Relaxed point defects in LuTi2N2 (Immm)

Each is one defect in a periodic cell, named by the atoms that it adds and removes. Nearby atoms may have rearranged, and its site needn't be the most stable one. Unless it was free, the lattice is the bulk crystal's, which may come from another functional.

Cu in place of one Lu atom (CuLu14N30Ti30), relaxed in PBEsol:
75
Lattice="0 0 -9.9457 -7.8902 -6.1405 4.9729 -7.8902 6.1405 -4.9729" pbc="T T T"
Ti -9.475 4.086 -12.991
Ti -6.299 4.086 -12.992
Ti -7.887 6.136 -11.946
N -7.887 4.095 -11.674
Lu -12.723 0.008 -9.945
Lu -3.05 0.007 -9.945
Lu -9.461 4.077 -9.945
Lu -6.313 4.077 -9.945
N -11.062 -0.011 -8.261
N -7.887 -0.013 -8.259
N -4.711 -0.011 -8.261
N -14.173 -0.022 -8.171
N -1.601 -0.022 -8.17
N -7.887 4.095 -8.216
Ti -11.048 -2.059 -8.022
Ti -7.887 -2.062 -8.025
Ti -4.726 -2.059 -8.021
Ti -11.043 2.037 -8.02
Ti -7.887 2.037 -8.015
Ti -4.731 2.037 -8.02
Ti -7.887 6.136 -7.944
Ti -12.592 -0.009 -6.887
Ti -9.468 -0.016 -6.909
Ti -6.305 -0.016 -6.909
Ti -3.182 -0.009 -6.887
Ti -9.475 4.086 -6.898
Ti -6.299 4.086 -6.898
N -12.626 -2.058 -6.667
N -9.464 -2.057 -6.674
N -6.31 -2.057 -6.674
N -3.148 -2.058 -6.667
N -12.613 2.034 -6.66
N -9.464 2.027 -6.673
N -6.309 2.027 -6.673
N -3.161 2.034 -6.66
Cu -7.886 -5.076 -4.972
Lu -11.043 -2.057 -4.972
Lu -7.887 -2.059 -4.972
Lu -4.731 -2.057 -4.972
Lu -11.034 2.034 -4.972
Lu -7.887 1.95 -4.972
Lu -4.74 2.034 -4.972
N -12.626 -2.058 -3.276
N -9.464 -2.057 -3.269
N -6.31 -2.057 -3.269
N -3.148 -2.058 -3.277
N -12.613 2.034 -3.283
N -9.464 2.027 -3.27
N -6.31 2.027 -3.27
N -3.161 2.034 -3.283
Ti -12.592 -0.009 -3.057
Ti -3.182 -0.009 -3.057
Ti -9.474 -4.101 -3.034
Ti -6.299 -4.101 -3.034
Ti -9.468 -0.016 -3.034
Ti -6.305 -0.016 -3.034
Ti -11.048 -2.059 -1.922
Ti -7.887 -2.062 -1.918
Ti -4.726 -2.059 -1.922
Ti -11.043 2.037 -1.924
Ti -7.887 2.037 -1.929
Ti -4.731 2.037 -1.924
N -14.173 -0.023 -1.773
N -1.601 -0.023 -1.773
N -7.887 -4.113 -1.705
N -11.062 -0.011 -1.682
N -7.887 -0.013 -1.684
N -4.711 -0.011 -1.682
Lu -9.467 -4.102 0.001
Lu -6.307 -4.102 0.001
Lu -9.48 -0.007 0.001
Lu -6.293 -0.007 0.001
N -7.887 -4.113 1.707
Ti -9.474 -4.101 3.036
Ti -6.3 -4.102 3.036

Cu in place of one Ti atom (CuLu15N30Ti29), relaxed in PBEsol:
75
Lattice="0 0 -9.9457 -7.8902 -6.1405 4.9729 -7.8902 6.1405 -4.9729" pbc="T T T"
Ti -9.441 4.113 -12.981
Ti -6.332 4.114 -12.981
N -7.887 4.058 -11.638
Lu -9.457 4.111 -9.943
Lu -6.316 4.111 -9.943
N -14.109 0.002 -8.258
N -11.03 0.002 -8.259
N -4.744 0.002 -8.259
N -1.665 0.002 -8.258
N -7.887 0.002 -8.245
N -7.887 4.108 -8.249
Ti -11.042 -2.047 -8.016
Ti -7.887 -2.042 -8.01
Ti -4.731 -2.047 -8.016
Ti -7.887 2.046 -8.01
Ti -11.042 2.051 -8.016
Ti -4.731 2.051 -8.016
Ti -12.606 0.002 -6.926
Ti -9.464 0.002 -6.898
Ti -6.31 0.002 -6.898
Ti -3.167 0.002 -6.926
Ti -9.469 4.095 -6.9
Ti -6.305 4.095 -6.9
N -12.633 -2.033 -6.674
N -9.465 -2.047 -6.669
N -6.308 -2.047 -6.669
N -3.14 -2.033 -6.675
N -12.633 2.037 -6.674
N -3.14 2.037 -6.675
N -9.465 2.05 -6.669
N -6.308 2.05 -6.669
Lu -11.045 -2.052 -4.974
Lu -7.887 -2.061 -4.968
Lu -4.729 -2.052 -4.973
Lu -11.045 2.056 -4.974
Lu -7.887 2.065 -4.968
Lu -4.729 2.056 -4.973
Lu -7.887 -6.139 -4.915
N -9.461 -2.056 -3.276
N -6.313 -2.056 -3.276
N -12.624 -2.045 -3.281
N -3.15 -2.045 -3.281
N -12.624 2.049 -3.281
N -3.15 2.049 -3.281
N -9.461 2.06 -3.276
N -6.313 2.06 -3.276
Ti -12.617 0.002 -3.055
Ti -9.471 0.002 -3.061
Ti -6.302 0.002 -3.061
Ti -3.157 0.002 -3.055
Ti -9.441 -4.11 -3.035
Ti -6.332 -4.11 -3.036
Ti -11.035 -2.049 -1.933
Ti -7.887 -2.026 -1.922
Ti -4.739 -2.05 -1.933
Ti -7.887 2.03 -1.922
Ti -11.035 2.053 -1.933
Ti -4.739 2.053 -1.933
Cu -7.888 -6.138 -1.794
N -7.887 -4.054 -1.693
N -14.197 0.002 -1.68
N -11.037 0.002 -1.707
N -7.887 0.002 -1.71
N -4.737 0.002 -1.707
N -1.577 0.002 -1.68
Lu -9.457 -4.108 0.003
Lu -6.316 -4.107 0.003
Lu -12.594 0.002 -0.032
Lu -9.458 0.002 -0.001
Lu -6.316 0.002 -0.001
Lu -3.179 0.002 -0.031
N -7.887 -4.104 1.697
Ti -7.887 -6.139 1.972
Ti -9.469 -4.092 3.046
Ti -6.305 -4.092 3.046

Cu in place of one N atom (CuLu15N29Ti30), relaxed in PBEsol:
75
Lattice="0 0 -9.9457 -7.8902 -6.1405 4.9729 -7.8902 6.1405 -4.9729" pbc="T T T"
Ti -9.462 4.099 -12.997
Ti -6.312 3.924 -12.937
N -7.914 4.086 -11.63
Lu -6.312 4.096 -9.952
Lu -9.449 0 -9.944
Lu -6.312 0 -9.934
Lu -3.175 0 -9.944
Lu -9.491 4.04 -9.946
N -11.002 0 -8.251
N -1.622 0 -8.251
N -7.893 4.085 -8.258
Cu -14.202 0 -8.194
N -7.885 0 -8.243
N -4.739 0 -8.243
Ti -11.052 -2.042 -8.024
Ti -7.883 -2.048 -8.024
Ti -4.742 -2.048 -8.024
Ti -11.052 2.042 -8.024
Ti -7.883 2.048 -8.024
Ti -4.742 2.048 -8.024
Ti -9.461 0 -6.887
Ti -6.312 0 -6.893
Ti -3.163 0 -6.887
Ti -9.469 4.094 -6.918
Ti -6.312 4.107 -6.902
N -12.601 -2.055 -6.657
N -9.446 -2.056 -6.677
N -3.178 -2.056 -6.677
N -6.312 -2.049 -6.675
Ti -12.378 0 -6.707
Ti -0.246 0 -6.707
N -6.312 2.049 -6.675
N -12.601 2.055 -6.657
N -9.446 2.056 -6.677
N -3.178 2.056 -6.677
Lu -11.024 -2.101 -4.973
Lu -7.885 -2.031 -4.977
Lu -4.739 -2.031 -4.977
Lu -7.885 2.031 -4.977
Lu -4.739 2.031 -4.977
Lu -11.024 2.101 -4.973
N -12.621 -2.055 -3.285
N -9.465 -2.043 -3.285
N -6.312 -1.992 -3.268
N -3.159 -2.043 -3.285
N -9.465 2.043 -3.285
N -6.312 1.992 -3.268
N -3.159 2.043 -3.285
N -12.621 2.055 -3.285
Ti -9.462 -4.099 -3.051
Ti -15.775 0 -3.106
Ti -12.63 0 -3.106
Ti -9.464 0 -3.068
Ti -3.16 0 -3.068
Ti -6.312 -3.924 -2.992
Ti -6.312 0 -3.024
Ti -11.046 -2.046 -1.946
Ti -7.915 -2.03 -1.913
Ti -4.71 -2.03 -1.913
Ti -11.046 2.046 -1.946
Ti -7.915 2.03 -1.913
Ti -4.71 2.03 -1.913
N -7.914 -4.086 -1.684
N -14.202 0 -1.722
N -11.011 0 -1.739
N -7.892 0 -1.692
N -4.733 0 -1.692
N -1.613 0 -1.739
Lu -12.526 0 -0.113
Lu -0.098 0 -0.113
Lu -6.312 -4.096 -0.006
Lu -9.491 -4.04 0
N -7.893 -4.085 1.688
Ti -9.469 -4.094 3.027
Ti -6.312 -4.107 3.044
